Crystal record: Sr3In2O4Te2 (R-3m)

This crystal was modelled from Sr3Bi2S4Te2 (R-3m; itself a constructed crystal) by replacing S by O, then replacing Bi by In.

Our DFT code relaxed the cell in rVV10, with our DFT code's soft PAW datasets, plane waves to 420 eV, Gaussian smearing of 0.1 eV. That geometry also served for the hybrid HSE06+D3(BJ) (our DFT code).

Computing times, on virtual CPUs of a shared AMD EPYC server
Method | k-points | One run
rVV10 (our DFT code) | 10×10×10 | 2.3 min on 1 CPU
r2SCAN+D3(BJ) (VASP) | 10×10×10 | not given
HISS+SOC (our DFT code) | 6×6×6 | 2.9 min on 16 CPUs
HSE06+D3(BJ) (our DFT code) | 10×10×10 | 66 s on 16 CPUs
One run is the wall time to compute the 11-atom cell from scratch, at fixed geometry with those k-points, plus any analysis of its bands, orbitals and charges, which differs between methods.

A machine-learned potential finds that this structure, once disturbed, distorts and gains at least 85 meV per atom. rVV10: This metal's shear constants change too much with the k-mesh or smearing to give. HSE06+D3(BJ) tends to make a metal's bands too wide and its moments too large, so a GGA is often nearer to measurement. The density of states is a broadened average over interpolated bands, and can be 20% or more from the value at the Fermi level itself. The geometry comes from the rVV10 functional, which tends to make lattice constants too large, by up to about 3%.

The crystal is trigonal, R-3m (No. 166, hexagonal axes), with a = 3.656 Å, c = 59.567 Å. Its sites are O 6c (0, 0, 0.0745), 6c (0, 0, 0.3586); Sr 3a (0, 0, 0), 6c (0, 0, 0.2828); Te 6c (0, 0, 0.1866); In 6c (0, 0, 0.4330).

Property | rVV10 | HSE06+D3(BJ)
Formation energy (eV/atom) | −1.760 | n/a
Volume per atom (Å³) | 20.89 | n/a
Density of states within 0.4 eV of E_F (states/eV per atom) | 0.25 | 0.20
Highest phonon at Γ (cm⁻¹) | 434 | n/a

It has no band gap in rVV10, and the states at the Fermi level are mainly Te p and In s. It has none in HSE06+D3(BJ) either.